Relaxed surfaces of Sc3CoC4 (Immm)

Miller indices refer to the conventional cell with roughly a = 3.4 Å, b = 4.4 Å, c = 12.0 Å. A slab's termination, or an adsorbate's site, needn't be the most stable one. Unless it was free, the lattice is the bulk crystal's, which may come from another functional.

A (112) slab (20 C, 5 Co and 15 Sc atoms, net moment 0.6 μB), relaxed in r2SCAN:
40
Lattice="5.5183 0 0 -0.6285 6.5383 0 0 0 26.7565" pbc="T T F"
C 0.974 5.564 7.899
C -0.117 6.297 8.073
Sc 3.185 5.037 8.185
Sc 2.308 1.159 8.463
Co 4.909 1.081 8.632
C 3.868 2.852 8.734
Sc 0.479 3.557 8.854
C 2.64 3.188 9.433
C 3.709 0.057 9.892
Sc -0.165 6.155 10.617
C 2.641 0.479 10.758
Co 1.455 2.167 10.867
Sc 4.216 2.21 10.98
C 0.352 3.92 11.126
Sc 2.549 4.787 11.235
C 4.748 4.29 11.969
C 0.369 1.225 12.323
Sc 2.563 0.71 13.085
C 4.76 1.603 13.166
Sc 0.874 3.312 13.378
Co 3.633 3.312 13.378
C 2.506 5.021 13.59
Sc 4.702 5.915 13.672
C 1.378 5.4 14.434
C 2.517 2.334 14.787
Sc 4.716 1.838 15.521
C 1.395 2.704 15.63
Sc 3.05 4.414 15.776
Co 0.292 4.458 15.889
C 4.624 6.145 15.999
Sc 1.912 0.47 16.14
C 4.185 0.03 16.865
C 4.625 3.437 17.323
Sc 1.268 3.067 17.902
C 3.398 3.773 18.022
Co 2.356 5.544 18.124
Sc 4.957 5.466 18.293
Sc 4.081 1.588 18.572
C 1.864 0.328 18.683
C 0.773 1.061 18.858

A (112) slab with C2CoSc3 beyond the crystal's formula (38 C, 10 Co and 30 Sc atoms, net moment 3.2 μB), relaxed in r2SCAN:
78
Lattice="5.5183 0 0 -1.2571 13.0766 0 0 0 26.7565" pbc="T T F"
C 3.208 6.703 7.867
C 2.041 7.289 8.135
Sc -0.168 6.165 8.177
Sc -0.538 12.738 8.219
C 2.702 0.507 8.405
Sc 4.292 2.115 8.53
Sc 3.802 8.821 8.467
Co 1.506 2.198 8.608
Co 0.939 8.762 8.645
C 0.441 3.899 8.705
C -0.087 10.477 8.697
Sc 2.599 4.725 8.83
Sc 2.017 11.433 8.84
C 4.765 4.265 9.394
C 4.212 10.884 9.379
C 0.327 1.172 9.907
C -0.282 7.714 9.903
Sc 1.961 7.254 10.621
Sc 2.581 0.71 10.653
C 4.149 8.129 10.741
C 4.769 1.592 10.778
Co 2.955 9.818 10.831
Co 3.581 3.287 10.887
Sc 0.833 3.302 10.959
Sc 0.216 9.857 10.966
C 2.483 5.012 11.114
C 1.88 11.55 11.14
Sc 4.688 5.889 11.225
Sc 4.067 12.431 11.225
C 1.361 5.392 11.958
C 0.746 11.916 11.963
C 1.875 8.861 12.332
C 2.501 2.353 12.361
Sc 4.693 1.819 13.08
Sc 4.066 8.358 13.076
C 1.363 2.723 13.174
C 0.747 9.241 13.172
Co 0.232 4.417 13.37
Sc 2.993 4.437 13.383
Sc 2.387 10.934 13.373
Co -0.37 10.955 13.386
C 4.633 6.13 13.585
C 4.017 12.649 13.582
Sc 1.944 0.475 13.676
Sc 1.313 7.014 13.68
C 3.505 6.511 14.424
C 2.879 13.018 14.396
C 4.634 3.455 14.794
C 4.019 9.979 14.798
Sc 1.313 2.94 15.532
Sc 0.691 9.482 15.531
C 3.5 3.821 15.617
C 2.897 10.36 15.643
Sc -0.355 5.514 15.791
Sc -0.972 12.069 15.798
Co 2.425 5.553 15.926
Co 1.799 12.084 15.87
C 1.868 0.703 15.978
C 1.23 7.242 16.016
Sc 4.056 1.585 16.103
Sc 3.419 8.117 16.135
C 0.791 1.122 16.849
C 0.144 7.657 16.854
C 1.168 4.487 17.378
C 0.615 11.107 17.362
Sc 3.362 3.938 17.917
Sc 2.781 10.647 17.927
Co 5.131 0.096 18.149
C -0.052 4.894 18.059
Co 4.44 6.61 18.111
C -0.58 11.472 18.051
Sc 2.345 0.179 18.227
Sc 1.578 6.55 18.29
C 3.935 1.788 18.351
Sc 0.4 2.633 18.537
C 3.338 8.082 18.622
Sc 0.03 9.207 18.58
C 2.172 8.669 18.89

A (112) slab with C2CoSc3 beyond the crystal's formula (38 C, 10 Co and 30 Sc atoms, net moment 2.1 μB), relaxed in r2SCAN:
78
Lattice="6.5685 0 0 1.0561 10.9859 0 0 0 26.7565" pbc="T T F"
C 0.843 7.075 7.812
Sc 6.721 4.952 8.175
C 1.419 8.23 8.199
Sc 7.182 10.395 8.224
C 0.812 2.789 8.403
Sc 2.249 1 8.531
Sc 2.872 6.39 8.451
Co 3.121 9.234 8.615
Co 2.595 3.729 8.681
C 4.362 4.615 8.725
C 4.906 10.135 8.67
Sc 5.184 2.439 8.841
Sc 5.574 7.895 8.82
C 4.354 0.327 9.334
C 4.887 5.76 9.404
C 1.685 5.056 9.916
C 2.178 10.529 9.889
Sc 1.518 8.348 10.62
Sc 0.988 2.861 10.654
C 2.204 6.09 10.745
C 1.645 0.579 10.765
Co 3.462 1.626 10.839
Co 3.974 7.107 10.862
Sc 4.264 9.842 10.942
Sc 3.756 4.334 10.982
C 5.279 2.525 11.139
C 5.809 8.015 11.127
Sc 5.942 0.258 11.219
Sc 6.468 5.751 11.228
C 5.756 3.616 11.972
C 6.283 9.109 11.95
C 3.136 8.277 12.344
C 2.621 2.779 12.362
Sc 1.891 0.648 13.066
Sc 2.42 6.14 13.083
C 3.101 3.872 13.185
C 3.625 9.364 13.17
Sc 4.637 2.08 13.378
Co 4.904 4.828 13.394
Sc 5.165 7.573 13.378
Co 5.426 10.318 13.363
C 6.173 0.288 13.571
C 6.705 5.782 13.587
Sc 0.814 3.512 13.69
Sc 1.341 9.006 13.673
C 6.652 1.382 14.394
C 7.193 6.869 14.412
C 3.517 0.544 14.785
C 4.047 6.037 14.806
Sc 3.331 3.902 15.538
Sc 3.862 9.395 15.528
C 3.995 1.635 15.617
C 4.52 7.131 15.63
Sc 6.066 5.304 15.815
Sc 6.574 10.812 15.774
Co 5.811 2.534 15.918
Co 6.356 8.039 15.894
C 1.061 3.581 15.991
C 1.558 9.056 16.012
Sc 1.717 1.299 16.103
Sc 2.243 6.798 16.137
C 2.076 10.09 16.84
C 1.584 4.617 16.868
C 4.92 3.833 17.422
C 5.443 9.386 17.353
Sc 4.09 1.721 17.916
Sc 4.756 7.251 17.936
C 5.968 10.531 18.031
Co 0.11 0.431 18.075
C 5.424 5.011 18.086
Co 0.64 5.912 18.141
Sc 0.456 3.161 18.225
Sc 0.889 8.756 18.306
C 1.893 1.372 18.353
Sc 3.147 4.751 18.532
C 2.342 6.916 18.558
Sc 3.609 10.194 18.581
C 2.918 8.071 18.944

A (112) slab with CoSc3 beyond the crystal's formula (36 C, 10 Co and 30 Sc atoms, net moment 4.3 μB), relaxed in r2SCAN:
76
Lattice="6.5685 0 0 1.0561 10.9859 0 0 0 26.7565" pbc="T T F"
C 0.828 7.32 7.93
C 1.758 8.255 8.046
Sc 6.727 5.114 8.223
Sc 7.13 10.362 8.194
Sc 2.287 0.946 8.463
Sc 2.902 6.303 8.514
Co 3.101 9.311 8.559
Co 2.654 3.68 8.749
C 4.881 10.142 8.7
Sc 5.02 2.424 8.821
C 4.555 4.578 8.799
Sc 5.405 7.919 8.878
C 4.335 0.333 9.368
C 4.919 5.824 9.413
C 2.138 10.593 9.806
C 1.676 4.987 9.933
Sc 1.526 8.315 10.595
C 1.627 0.607 10.722
Sc 0.999 2.861 10.701
Co 3.437 1.667 10.799
C 2.182 6.079 10.764
Co 3.986 7.076 10.909
Sc 3.764 4.356 10.995
Sc 4.247 9.855 10.954
C 5.285 2.543 11.126
C 5.806 8.03 11.129
Sc 5.93 0.269 11.195
Sc 6.483 5.756 11.255
C 6.287 9.122 11.949
C 5.765 3.608 11.99
C 3.132 8.276 12.302
C 2.617 2.78 12.361
Sc 1.889 0.646 13.044
Sc 2.41 6.136 13.107
C 3.096 3.863 13.196
C 3.626 9.357 13.16
Sc 4.637 2.08 13.378
Co 4.897 4.825 13.399
Sc 5.165 7.573 13.378
Co 5.433 10.321 13.358
C 6.177 0.297 13.561
C 6.703 5.789 13.597
Sc 1.351 9.01 13.65
Sc 0.816 3.514 13.712
C 6.656 1.38 14.395
C 7.198 6.87 14.454
C 3.508 0.552 14.767
C 4.042 6.024 14.807
Sc 3.846 9.39 15.502
C 3.989 1.617 15.63
Sc 3.343 3.891 15.561
C 4.523 7.116 15.627
Sc 6.083 5.291 15.803
Co 6.344 8.07 15.847
Sc 6.565 10.789 15.761
Co 5.837 2.493 15.957
C 1.078 3.553 16.034
C 1.58 9.067 15.993
Sc 1.706 1.299 16.055
Sc 2.235 6.831 16.161
C 2.085 10.159 16.824
C 1.623 4.553 16.951
C 5.411 9.322 17.343
C 4.938 3.827 17.388
Sc 4.254 1.736 17.936
Sc 4.925 7.227 17.879
Co 0.051 0.48 18.007
C 5.774 10.568 17.958
C 5.449 5.004 18.057
Co 0.66 5.835 18.197
Sc 0.859 8.843 18.243
Sc 0.418 3.214 18.294
Sc 3.603 10.032 18.534
Sc 3.2 4.784 18.562
C 2.003 6.891 18.71
C 2.933 7.825 18.826
